Relaxed surfaces of BaGe2O5 (Cmce)

Miller indices refer to the conventional cell with roughly a = 5.6 Å, b = 9.9 Å, c = 14.3 Å. A slab's termination, or an adsorbate's site, needn't be the most stable one. Unless it was free, the lattice is the bulk crystal's, which may come from another functional.

A (001) slab with CO added as an adsorbate (12 Ba, 1 C, 24 Ge and 61 O atoms), relaxed in r2SCAN with the first 48 atoms held:
98
Lattice="8.3192 4.9368 0 -8.3192 4.9368 0 0 0 27.8427" pbc="T T F"
O -1.412 0.863 6.845
O 1.412 0.863 6.845
Ba -5.546 3.312 6.794
Ba 0 3.312 6.794
Ba 5.546 3.312 6.794
O -4.185 5.8 6.845
O -1.361 5.8 6.845
O 1.361 5.8 6.845
O 4.185 5.8 6.845
O -2.773 3.286 6.942
O 2.773 3.286 6.942
O 0 8.223 6.942
Ge 0 0.028 7.544
Ge -2.773 4.965 7.544
Ge 2.773 4.965 7.544
Ge -2.773 1.676 8.052
Ge 2.773 1.676 8.052
Ge 0 6.613 8.052
O -5.546 4.988 8.924
O 0 4.988 8.924
O 5.546 4.988 8.924
O -1.383 2.417 9.059
O 1.383 2.417 9.059
O -4.156 7.354 9.059
O -1.39 7.354 9.059
O 1.39 7.354 9.059
O 4.156 7.354 9.059
O 0 0.039 9.277
O -2.773 4.976 9.277
O 2.773 4.976 9.277
Ge 0 1.698 10.055
Ge -2.773 6.635 10.055
Ge 2.773 6.635 10.055
Ge -5.546 4.989 10.651
Ge 0 4.989 10.651
Ge 5.546 4.989 10.651
O 0 3.289 11.211
O -2.773 8.226 11.211
O 2.773 8.226 11.211
O -1.355 0.906 11.331
O 1.355 0.906 11.331
O -4.128 5.843 11.331
O -1.418 5.843 11.331
O 1.418 5.843 11.331
O 4.128 5.843 11.331
Ba -2.773 3.332 11.506
Ba 2.773 3.332 11.506
Ba 0 8.268 11.506
Ba 0 1.612 13.835
Ba 2.773 6.55 13.833
Ba -2.773 6.55 13.835
O -4.128 4.039 14.009
O -1.417 4.039 14.01
O 1.418 4.039 14.011
O 4.128 4.04 14.011
O -1.355 8.977 14.01
O 1.356 8.974 14.012
O -2.773 1.656 14.129
O 2.773 1.657 14.13
O 0.001 6.593 14.131
Ge -5.546 4.893 14.69
Ge 0 4.893 14.692
Ge 5.546 4.893 14.69
Ge -2.772 3.247 15.285
Ge 2.772 3.248 15.287
Ge -0.001 8.182 15.289
O -2.775 4.905 16.064
O 2.772 4.908 16.066
O 0.001 9.842 16.065
O -4.156 2.527 16.28
O -1.39 2.527 16.281
O 1.39 2.528 16.282
O 4.154 2.529 16.283
O -1.386 7.465 16.28
O 1.381 7.465 16.288
O -5.546 4.894 16.418
O -0.001 4.893 16.419
O 5.546 4.894 16.418
Ge -0.001 3.27 17.289
Ge -2.773 8.206 17.289
Ge 2.775 8.205 17.285
Ge -2.775 4.917 17.797
Ge 2.771 4.919 17.799
Ge -0.002 9.855 17.797
O 0 1.66 18.4
O -2.777 6.596 18.399
O 2.776 6.6 18.403
O -4.187 4.081 18.496
O -1.364 4.08 18.496
O 1.361 4.082 18.497
O 4.184 4.085 18.497
Ba -5.545 6.576 18.55
Ba 5.548 6.57 18.548
O -1.412 9.019 18.497
O 1.414 9.026 18.499
Ba -0.007 6.565 18.573
C 1.661 7.859 21.073
O -5.852 3.567 21.525

A (001) slab (12 Ba, 24 Ge and 60 O atoms), relaxed in HSE06+D4 with the first 48 atoms held:
96
Lattice="8.3192 4.9368 0 -8.3192 4.9368 0 0 0 27.8427" pbc="T T F"
O -1.412 0.863 6.845
O 1.412 0.863 6.845
Ba -5.546 3.312 6.794
Ba 0 3.312 6.794
Ba 5.546 3.312 6.794
O -4.185 5.8 6.845
O -1.361 5.8 6.845
O 1.361 5.8 6.845
O 4.185 5.8 6.845
O -2.773 3.286 6.942
O 2.773 3.286 6.942
O 0 8.223 6.942
Ge 0 0.028 7.544
Ge -2.773 4.965 7.544
Ge 2.773 4.965 7.544
Ge -2.773 1.676 8.052
Ge 2.773 1.676 8.052
Ge 0 6.613 8.052
O -5.546 4.988 8.924
O 0 4.988 8.924
O 5.546 4.988 8.924
O -1.383 2.417 9.059
O 1.383 2.417 9.059
O -4.156 7.354 9.059
O -1.39 7.354 9.059
O 1.39 7.354 9.059
O 4.156 7.354 9.059
O 0 0.039 9.277
O -2.773 4.976 9.277
O 2.773 4.976 9.277
Ge 0 1.698 10.055
Ge -2.773 6.635 10.055
Ge 2.773 6.635 10.055
Ge -5.546 4.989 10.651
Ge 0 4.989 10.651
Ge 5.546 4.989 10.651
O 0 3.289 11.211
O -2.773 8.226 11.211
O 2.773 8.226 11.211
O -1.355 0.906 11.331
O 1.355 0.906 11.331
O -4.128 5.843 11.331
O -1.418 5.843 11.331
O 1.418 5.843 11.331
O 4.128 5.843 11.331
Ba -2.773 3.332 11.506
Ba 2.773 3.332 11.506
Ba 0 8.268 11.506
Ba 0 1.606 13.804
Ba -2.773 6.543 13.804
Ba 2.773 6.543 13.804
O -4.13 4.029 13.961
O -1.416 4.029 13.961
O 1.416 4.029 13.961
O 4.13 4.029 13.961
O -1.357 8.966 13.961
O 1.357 8.966 13.961
O -2.773 1.646 14.082
O 2.773 1.646 14.082
O 0 6.583 14.082
Ge -5.546 4.884 14.628
Ge 0 4.884 14.628
Ge 5.546 4.884 14.628
Ge -2.773 3.24 15.222
Ge 2.773 3.24 15.222
Ge 0 8.176 15.222
O -2.773 4.893 15.996
O 2.773 4.893 15.996
O 0 9.83 15.996
O -4.155 2.528 16.215
O -1.391 2.528 16.215
O 1.391 2.528 16.215
O 4.155 2.528 16.215
O -1.382 7.465 16.215
O 1.382 7.465 16.215
O -5.546 4.88 16.35
O 0 4.88 16.35
O 5.546 4.88 16.35
Ge 0 3.262 17.219
Ge -2.773 8.199 17.219
Ge 2.773 8.199 17.219
Ge -2.773 4.908 17.723
Ge 2.773 4.908 17.723
Ge 0 9.844 17.723
O 0 1.649 18.314
O -2.773 6.586 18.314
O 2.773 6.586 18.314
O -4.183 4.074 18.412
O -1.363 4.074 18.412
O 1.363 4.074 18.412
O 4.183 4.074 18.412
Ba -5.546 6.562 18.441
Ba 0 6.562 18.441
Ba 5.546 6.562 18.441
O -1.41 9.011 18.412
O 1.41 9.011 18.412

A (001) slab with CO added as an adsorbate (12 Ba, 1 C, 24 Ge and 61 O atoms), relaxed in HSE06+D4 with the first 48 atoms held:
98
Lattice="8.3192 4.9368 0 -8.3192 4.9368 0 0 0 27.8427" pbc="T T F"
O -1.412 0.863 6.845
O 1.412 0.863 6.845
Ba -5.546 3.312 6.794
Ba 0 3.312 6.794
Ba 5.546 3.312 6.794
O -4.185 5.8 6.845
O -1.361 5.8 6.845
O 1.361 5.8 6.845
O 4.185 5.8 6.845
O -2.773 3.286 6.942
O 2.773 3.286 6.942
O 0 8.223 6.942
Ge 0 0.028 7.544
Ge -2.773 4.965 7.544
Ge 2.773 4.965 7.544
Ge -2.773 1.676 8.052
Ge 2.773 1.676 8.052
Ge 0 6.613 8.052
O -5.546 4.988 8.924
O 0 4.988 8.924
O 5.546 4.988 8.924
O -1.383 2.417 9.059
O 1.383 2.417 9.059
O -4.156 7.354 9.059
O -1.39 7.354 9.059
O 1.39 7.354 9.059
O 4.156 7.354 9.059
O 0 0.039 9.277
O -2.773 4.976 9.277
O 2.773 4.976 9.277
Ge 0 1.698 10.055
Ge -2.773 6.635 10.055
Ge 2.773 6.635 10.055
Ge -5.546 4.989 10.651
Ge 0 4.989 10.651
Ge 5.546 4.989 10.651
O 0 3.289 11.211
O -2.773 8.226 11.211
O 2.773 8.226 11.211
O -1.355 0.906 11.331
O 1.355 0.906 11.331
O -4.128 5.843 11.331
O -1.418 5.843 11.331
O 1.418 5.843 11.331
O 4.128 5.843 11.331
Ba -2.773 3.332 11.506
Ba 2.773 3.332 11.506
Ba 0 8.268 11.506
Ba 0.001 1.601 13.808
Ba -2.772 6.537 13.806
Ba 2.774 6.537 13.807
O -4.128 4.024 13.963
O -1.416 4.025 13.963
O 1.418 4.024 13.963
O 4.131 4.023 13.963
O -1.355 8.961 13.961
O 1.358 8.96 13.963
O -5.545 6.577 14.084
O 0.001 6.577 14.082
O 5.547 6.578 14.082
Ge -5.545 4.878 14.631
Ge 0.001 4.879 14.629
Ge 5.547 4.879 14.627
Ge -2.773 3.235 15.223
Ge 2.773 3.232 15.226
Ge 0.002 8.17 15.222
O -2.773 4.888 15.998
O 2.775 4.886 15.998
O 0 9.823 15.997
O -4.155 2.522 16.215
O -1.391 2.524 16.216
O 1.388 2.523 16.214
O 4.155 2.522 16.219
O -1.381 7.458 16.213
O 1.383 7.458 16.215
O 5.547 4.875 16.348
O -5.546 4.874 16.352
O 0.001 4.875 16.351
Ge 0.001 3.256 17.219
Ge -2.771 8.193 17.214
Ge 2.774 8.193 17.219
Ge -2.773 4.903 17.726
Ge 2.773 4.902 17.724
Ge -0.001 9.838 17.724
O -0.003 1.643 18.314
O -2.768 6.582 18.315
O 2.775 6.58 18.315
O -4.182 4.067 18.413
O -1.362 4.07 18.413
O 1.364 4.068 18.413
O 4.188 4.075 18.413
Ba 0.003 6.556 18.443
Ba 5.548 6.559 18.441
O -1.412 9.004 18.411
O 1.409 9.003 18.412
Ba -5.554 6.549 18.463
C 4.537 2.755 20.969
O 5.403 3.314 21.412
